Relaxed crystal structures

Bi3TiO7 (C2221), relaxed in r2SCAN:
{"group": "C222_1", "cell": {"a": 7.759, "b": 10.573, "c": 7.514}, "sites": [["Bi", "4a", 0.0512, 0, 0], ["Bi", "8c", 0.2344, 0.2649, 0.7602], ["Ti", "4a", 0.5126, 0, 0], ["O", "4b", 0, 0.1411, 0.25], ["O", "4b", 0, 0.5575, 0.25], ["O", "4b", 0, 0.8559, 0.25], ["O", "8c", 0.17, 0.3685, 0.0464], ["O", "8c", 0.2055, 0.3813, 0.4634]]}

TiCoBi (F-43m), relaxed in r2SCAN:
{"group": "F-43m", "cell": {"a": 5.987}, "sites": [["Ti", "4a", 0, 0, 0], ["Bi", "4b", 0.5, 0.5, 0.5], ["Co", "4c", 0.25, 0.25, 0.25]]}

TiIrBi (F-43m), relaxed in r2SCAN:
{"group": "F-43m", "cell": {"a": 6.267}, "sites": [["Ti", "4a", 0, 0, 0], ["Bi", "4b", 0.5, 0.5, 0.5], ["Ir", "4c", 0.25, 0.25, 0.25]]}

Zr2TiIr3Bi3 (I-4m2), relaxed in r2SCAN:
{"group": "I-4m2", "cell": {"a": 4.518, "c": 19.146}, "sites": [["Ti", "2a", 0, 0, 0], ["Zr", "4e", 0, 0, 0.3338], ["Bi", "2b", 0, 0, 0.5], ["Bi", "4e", 0, 0, 0.1643], ["Ir", "2c", 0, 0.5, 0.25], ["Ir", "4f", 0, 0.5, 0.5804]]}

Zr2TiIr3BiSb2 (I-4m2), relaxed in r2SCAN:
{"group": "I-4m2", "cell": {"a": 4.462, "c": 18.932}, "sites": [["Ti", "2a", 0, 0, 0], ["Zr", "4e", 0, 0, 0.3325], ["Bi", "2b", 0, 0, 0.5], ["Sb", "4e", 0, 0, 0.1646], ["Ir", "2c", 0, 0.5, 0.25], ["Ir", "4f", 0, 0.5, 0.5832]]}

Hf2TiIr3BiSb2 (I-4m2), relaxed in r2SCAN:
{"group": "I-4m2", "cell": {"a": 4.446, "c": 18.883}, "sites": [["Ti", "2a", 0, 0, 0], ["Hf", "4e", 0, 0, 0.3323], ["Bi", "2b", 0, 0, 0.5], ["Sb", "4e", 0, 0, 0.1651], ["Ir", "2c", 0, 0.5, 0.25], ["Ir", "4f", 0, 0.5, 0.5841]]}

Hf2TiIr3Bi2Sb (I-4m2), relaxed in r2SCAN:
{"group": "I-4m2", "cell": {"a": 4.477, "c": 18.94}, "sites": [["Ti", "2a", 0, 0, 0], ["Hf", "4e", 0, 0, 0.3355], ["Sb", "2b", 0, 0, 0.5], ["Bi", "4e", 0, 0, 0.1641], ["Ir", "2c", 0, 0.5, 0.25], ["Ir", "4f", 0, 0.5, 0.5779]]}

Hf2TiRhIr2BiSb2 (I-4m2), relaxed in r2SCAN:
{"group": "I-4m2", "cell": {"a": 4.438, "c": 18.852}, "sites": [["Ti", "2a", 0, 0, 0], ["Hf", "4e", 0, 0, 0.3321], ["Bi", "2b", 0, 0, 0.5], ["Sb", "4e", 0, 0, 0.166], ["Rh", "2c", 0, 0.5, 0.25], ["Ir", "4f", 0, 0.5, 0.5842]]}

Hf4Ti2RhIr5Bi2Sb4 (P-4m2), relaxed in r2SCAN:
{"group": "P-4m2", "cell": {"a": 4.442, "c": 18.87}, "sites": [["Rh", "1a", 0, 0, 0], ["Ir", "1c", 0.5, 0.5, 0.5], ["Ir", "2e", 0, 0, 0.3338], ["Ir", "2f", 0.5, 0.5, 0.1655], ["Ti", "2g", 0, 0.5, 0.7505], ["Bi", "2g", 0, 0.5, 0.2496], ["Hf", "2g", 0, 0.5, 0.0819], ["Hf", "2g", 0, 0.5, 0.4175], ["Sb", "2g", 0, 0.5, 0.9162], ["Sb", "2g", 0, 0.5, 0.585]]}

Hf4Ti2RhIr5Bi2Sb4 (P21/m), relaxed in r2SCAN:
{"group": "P2_1/m", "cell": {"a": 6.78, "b": 12.223, "c": 8.609, "beta": 89.69}, "sites": [["Ti", "2e", -0.0039, 0.25, 0.648], ["Ti", "2e", 0.4962, 0.25, 0.8498], ["Hf", "4f", 0.0084, 0.5788, 0.6556], ["Hf", "4f", 0.5123, 0.5797, 0.8453], ["Bi", "2e", 0.1462, 0.25, 0.0988], ["Bi", "2e", 0.6483, 0.25, 0.3963], ["Sb", "4f", 0.1569, 0.5888, 0.104], ["Sb", "4f", 0.6547, 0.5878, 0.3961], ["Rh", "2e", 0.7321, 0.25, 0.0869], ["Ir", "2e", 0.2297, 0.25, 0.4122], ["Ir", "4f", 0.7526, 0.578, 0.0987], ["Ir", "4f", 0.253, 0.5793, 0.4023]]}
